Relaxed structures: GaTaO4

In GaTaO4, one Ta atom in 4 was replaced by Rh, Gd or Er. All runs used one cell of 24 atoms, in which the atoms and the lattice relaxed.

Rh substituting for Ta in GaTaO4 (P2/c), 1 in 4, spin-polarized, relaxed in PBEsol:
24
Lattice="-4.5365 0 -4.9975 4.5736 0 -4.9506 4.5551 -5.5636 0.0235" pbc="T T T"
Ta 2.34 -3.75 -8.725
Ga 0.033 -0.933 -8.705
O 5.599 -4.945 -7.822
O 1.269 -2.148 -7.846
O 3.346 -3.404 -7.061
O -1.069 -0.657 -7.048
Ga 4.521 -4.689 -6.192
Ta 2.301 -1.788 -6.206
O 1.256 -3.404 -5.351
O -3.439 -0.657 -5.41
O 1.055 -0.615 -5.378
O 5.789 -3.402 -5.348
O -1.213 -2.129 -4.567
O 3.332 -2.148 -4.566
O 3.52 -4.896 -4.535
O 8.113 -4.945 -4.543
Ta 2.261 -3.75 -3.687
Ga 0.014 -0.859 -3.731
O 5.618 -4.896 -2.88
O 1.241 -2.129 -2.894
O 3.349 -3.402 -2.066
O -1.027 -0.615 -2.083
Ga 4.617 -4.689 -1.222
Rh 2.282 -1.915 -1.232

Rh substituting for Ta in GaTaO4 (P2/c), 1 in 4, spin-polarized, relaxed in r2SCAN:
24
Lattice="-4.537 0 -5.0031 4.5758 0 -4.9576 4.5564 -5.5533 0.0228" pbc="T T T"
Ta 2.343 -3.753 -8.73
Ga 0.034 -0.928 -8.716
O 1.272 -2.137 -7.859
O 5.6 -4.932 -7.83
O 3.351 -3.408 -7.067
O -1.057 -0.666 -7.069
Ga 4.53 -4.685 -6.2
Ta 2.302 -1.778 -6.214
O 1.254 -3.408 -5.362
O 5.799 -3.405 -5.357
O -3.451 -0.666 -5.405
O 1.06 -0.612 -5.383
O 8.118 -4.932 -4.553
O -1.216 -2.108 -4.562
O 3.333 -2.137 -4.569
O 3.526 -4.885 -4.547
Ta 2.262 -3.753 -3.698
Ga 0.015 -0.85 -3.735
O 5.616 -4.885 -2.878
O 1.245 -2.108 -2.908
O 3.343 -3.405 -2.068
O -1.031 -0.612 -2.088
Ga 4.612 -4.685 -1.225
Rh 2.283 -1.901 -1.234

Rh substituting for Ta in GaTaO4 (P2/c), 1 in 4, spin-polarized, relaxed in HSE06:
24
Lattice="-4.5307 0 -4.9961 4.5667 0 -4.9481 4.5487 -5.5639 0.024" pbc="T T T"
Ta 2.341 -3.746 -8.726
Ga 0.031 -0.934 -8.701
O 5.585 -4.952 -7.825
O 1.268 -2.138 -7.841
O 3.332 -3.412 -7.053
O -1.081 -0.666 -7.018
Ga 4.525 -4.663 -6.173
Ta 2.297 -1.786 -6.203
O 1.261 -3.412 -5.353
O -3.423 -0.666 -5.436
O 1.039 -0.622 -5.388
O 5.787 -3.401 -5.339
O -1.212 -2.141 -4.565
O 3.326 -2.138 -4.566
O 8.106 -4.952 -4.534
O 3.511 -4.894 -4.526
Ta 2.253 -3.746 -3.68
Ga 0.013 -0.868 -3.729
O 5.613 -4.894 -2.885
O 1.239 -2.141 -2.893
O 3.337 -3.401 -2.071
O -1.012 -0.622 -2.071
Ga 4.6 -4.663 -1.237
Rh 2.279 -1.908 -1.231

Rh substituting for Ta in GaTaO4 (P2/c), 1 in 4, spin-polarized, relaxed in HISS:
24
Lattice="-4.4953 0 -4.9758 4.5432 0 -4.9391 4.5193 -5.5365 0.0184" pbc="T T T"
Ta 2.34 -3.725 -8.707
Ga 0.042 -0.925 -8.676
O 5.554 -4.933 -7.808
O 1.265 -2.123 -7.823
O 3.319 -3.4 -7.03
O -1.076 -0.667 -6.992
Ta 2.29 -1.775 -6.188
Ga 4.509 -4.624 -6.148
O -3.383 -0.667 -5.42
O 1.028 -0.621 -5.382
O 1.26 -3.4 -5.346
O 5.755 -3.387 -5.333
O 3.314 -2.123 -4.552
O 3.489 -4.873 -4.517
O 8.064 -4.933 -4.531
O -1.197 -2.132 -4.539
Ta 2.239 -3.725 -3.668
Ga 0.018 -0.87 -3.718
O 5.585 -4.873 -2.882
O 1.233 -2.132 -2.897
O 3.319 -3.387 -2.067
O -0.992 -0.621 -2.055
Ga 4.565 -4.624 -1.252
Rh 2.266 -1.9 -1.23

Gd substituting for Ta in GaTaO4 (P2/c), 1 in 4, spin-polarized, relaxed in PBEsol:
24
Lattice="-4.5673 0 -4.9509 4.8326 0 -5.1107 4.7 -5.5925 -0.0799" pbc="T T T"
Ta 2.562 -3.845 -8.805
Ga 0.232 -0.973 -8.804
O 6.099 -4.881 -7.961
O 1.512 -2.178 -7.979
O -0.76 -0.438 -7.333
O 3.578 -3.406 -7.13
Ga 4.888 -4.676 -6.377
Ta 2.516 -1.768 -6.328
O 1.453 -3.406 -5.527
O 1.188 -0.677 -5.482
O 6.035 -3.468 -5.423
O -3.609 -0.438 -5.164
O 8.332 -4.881 -4.855
O 3.709 -5.062 -4.753
O 3.52 -2.178 -4.678
O -1.121 -2.26 -4.421
Ta 2.47 -3.845 -3.852
Ga 0.099 -0.915 -3.773
O 1.32 -2.26 -3.125
O 5.889 -5.062 -2.953
O 3.564 -3.468 -2.283
O -0.989 -0.677 -2.064
Ga 4.711 -4.676 -1.329
Gd 2.383 -1.672 -1.298

Gd substituting for Ta in GaTaO4 (P2/c), 1 in 4, spin-polarized, relaxed in r2SCAN:
24
Lattice="-4.6004 0 -4.9637 4.8481 0 -5.106 4.7243 -5.5936 -0.0711" pbc="T T T"
Ta 2.541 -3.866 -8.789
Ga 0.217 -1.034 -8.811
O 1.526 -2.176 -7.993
O 6.12 -4.81 -7.936
O -0.741 -0.437 -7.369
O 3.58 -3.422 -7.125
Ga 4.911 -4.673 -6.383
Ta 2.517 -1.776 -6.329
O 1.454 -3.422 -5.533
O 1.199 -0.678 -5.481
O 6.037 -3.474 -5.386
O -3.674 -0.437 -5.147
O 8.363 -4.81 -4.864
O 3.715 -5.101 -4.765
O 3.508 -2.176 -4.666
O -1.12 -2.26 -4.416
Ta 2.493 -3.866 -3.869
Ga 0.093 -0.897 -3.776
O 1.305 -2.26 -3.137
O 5.92 -5.101 -2.929
O 3.597 -3.474 -2.308
O -1.013 -0.678 -2.071
Ga 4.723 -4.673 -1.312
Gd 2.393 -1.621 -1.294
